Relaxed structures from a DFT study of a free-standing (111) film of 5 cation layers cut from monoclinic (P21/c) HfO2; with 1 × (O replaced by 2 F) on each face per 49 Å² cell

They can include metastable forms, forms that only their symmetry keeps from distorting, and reference structures, such as a clean host or a free molecule. Many lattices were held, and may come from another functional. Learned potentials proposed many of the starting structures, and made any amorphous part.

A film (4 F, 20 Hf and 38 O atoms), relaxed in r2SCAN+rVV10:
62
Lattice="7.2621 0 0 -3.1046 6.6914 0 0 0 28.5" pbc="T T F"
F -0.472 3.566 7.018
F -0.968 6.163 7.335
O 1.809 5.306 7.8
O -0.219 0.87 7.947
O 3.526 2.045 8.072
Hf 5.195 0.561 8.561
Hf 1.677 1.083 8.552
Hf -0.069 4.611 8.575
Hf 3.225 4.055 8.806
O 1.309 3.103 9.144
O 5.212 4.278 9.217
O 0.085 6.556 9.538
O 2.941 5.832 9.909
O 5.551 1.638 10.259
O 1.116 0.926 10.533
O 3.303 3.276 10.716
O -0.087 4.336 10.882
Hf 5.294 3.4 11.246
Hf 1.391 2.896 11.386
Hf 6.515 0.215 11.533
Hf -0.443 6.409 11.584
O -2.342 5.454 11.957
O 1.502 6.568 12.172
O -0.435 2.204 12.366
O 2.346 1.456 12.645
O 1.905 3.957 13.042
O 4.679 3.217 13.297
O -0.38 5.506 13.539
O 3.484 6.637 13.728
Hf 1.579 5.669 14.101
Hf -2.292 5.177 14.172
Hf 2.831 2.519 14.325
Hf 6.222 2.026 14.396
O 4.316 1.058 14.77
O 0.918 2.19 14.958
O 3.122 4.479 15.201
O -1.367 3.739 15.456
O -1.808 6.239 15.853
O 0.974 5.491 16.132
O 6.299 1.128 16.326
O 2.88 2.241 16.541
Hf 0.981 1.286 16.913
Hf 4.39 0.789 16.965
Hf -0.853 4.799 17.112
Hf 2.506 4.295 17.252
O 0.625 3.359 17.616
O 4.498 4.418 17.782
O 2.527 0.077 17.965
O 2.25 6.057 18.238
O 4.859 1.863 18.589
O 0.453 1.14 18.959
O 2.588 3.417 19.281
O -0.771 4.592 19.354
Hf 4.575 3.64 19.692
Hf 5.71 0.442 19.937
Hf 0.607 3.084 19.924
Hf -1.138 6.612 19.946
O 4.274 5.65 20.426
O 3.862 0.132 20.55
O 5.991 2.389 20.698
F 1.507 1.532 21.163
F 1.008 4.127 21.482

A film (4 F, 20 Hf and 38 O atoms), relaxed in r2SCAN+rVV10:
62
Lattice="7.2621 0 0 -3.1046 6.6914 0 0 0 28.6" pbc="T T F"
F -0.495 3.574 6.986
F -0.986 6.173 7.301
O 1.789 5.315 7.761
O -0.237 0.877 7.913
O 3.507 2.055 8.036
Hf 5.174 0.57 8.522
Hf 1.657 1.093 8.518
Hf -0.087 4.622 8.54
Hf 3.204 4.065 8.768
O 1.29 3.113 9.107
O 5.192 4.289 9.18
O 0.069 6.567 9.503
O 2.918 5.841 9.872
O 5.531 1.646 10.219
O 1.097 0.937 10.499
O 3.284 3.289 10.677
O -0.106 4.348 10.844
Hf 5.277 3.409 11.198
Hf 1.374 2.909 11.352
Hf 6.493 0.223 11.496
Hf -0.457 6.423 11.551
O -2.362 5.464 11.919
O 1.484 6.583 12.143
O -0.456 2.214 12.324
O 2.337 1.474 12.602
O 1.881 3.971 13.01
O 4.657 3.221 13.248
O -0.4 5.525 13.504
O 3.463 6.647 13.699
Hf -2.317 5.174 14.114
Hf 1.555 5.682 14.085
Hf 6.189 2.035 14.349
Hf 2.817 2.531 14.289
O 4.297 1.073 14.742
O 0.903 2.172 14.893
O 3.114 4.479 15.16
O -1.37 3.754 15.392
O -1.84 6.221 15.81
O 0.971 5.515 16.115
O 6.267 1.198 16.31
O 2.855 2.243 16.518
Hf 0.98 1.261 16.808
Hf 4.386 0.806 16.974
Hf -0.913 4.78 17.085
Hf 2.53 4.324 17.241
O 0.584 3.352 17.553
O 4.492 4.402 17.77
O 2.526 0.032 17.934
O 2.301 6.105 18.182
O 4.702 1.819 18.706
O 0.458 1.129 18.827
O 2.505 3.559 19.249
O -0.778 4.534 19.403
Hf 0.587 2.963 19.662
Hf 5.718 0.382 19.95
Hf 4.532 3.596 19.872
Hf -1.088 6.579 19.91
O 4.317 5.758 20.375
O 0.808 6.546 20.595
O 6.175 2.275 20.664
F 1.636 1.637 20.98
F 3.807 3.273 21.614

A film (4 F, 20 Hf and 38 O atoms), relaxed in r2SCAN+rVV10:
62
Lattice="7.2621 0 0 -3.1046 6.6914 0 0 0 28.5" pbc="T T F"
F -0.417 3.446 6.997
O -1.119 6.166 7.49
O 1.779 5.371 7.812
F -0.299 0.981 7.968
O 3.544 2.038 8.102
Hf -0.218 4.668 8.462
Hf 1.782 1.064 8.573
Hf 5.03 0.562 8.652
Hf 3.153 4.101 8.853
O 1.298 3.139 9.152
O 5.172 4.188 9.243
O 0.175 6.632 9.64
O 2.995 5.882 9.888
O 5.55 1.638 10.285
O 1.107 0.914 10.539
O 3.268 3.312 10.756
O -0.129 4.36 10.918
Hf 5.276 3.409 11.264
Hf 1.351 2.912 11.38
Hf 6.518 0.226 11.57
Hf -0.459 6.411 11.644
O -2.364 5.458 11.995
O 1.504 6.557 12.192
O -0.452 2.201 12.386
O 2.325 1.47 12.659
O 1.87 3.958 13.064
O 4.664 3.221 13.326
O -0.398 5.53 13.584
O 3.473 6.645 13.763
Hf 1.571 5.669 14.13
Hf -2.311 5.177 14.207
Hf 2.807 2.523 14.341
Hf 6.201 2.031 14.425
O 4.297 1.062 14.792
O 0.899 2.189 14.983
O 3.103 4.481 15.224
O -1.38 3.744 15.485
O -1.832 6.24 15.888
O 0.958 5.494 16.16
O 6.278 1.135 16.353
O 2.861 2.245 16.564
Hf 0.963 1.291 16.939
Hf 4.371 0.794 16.99
Hf -0.869 4.805 17.143
Hf 2.489 4.298 17.28
O 0.607 3.363 17.645
O 4.48 4.421 17.809
O 2.511 0.082 17.992
O 2.232 6.061 18.265
O 4.841 1.867 18.615
O 0.435 1.143 18.985
O 2.57 3.42 19.306
O -0.789 4.597 19.382
Hf 4.557 3.644 19.718
Hf 0.589 3.088 19.949
Hf 5.692 0.446 19.963
Hf -1.157 6.618 19.973
O 4.255 5.654 20.452
O 3.843 0.14 20.577
O 5.974 2.394 20.724
F 1.487 1.538 21.189
F 0.996 4.135 21.503
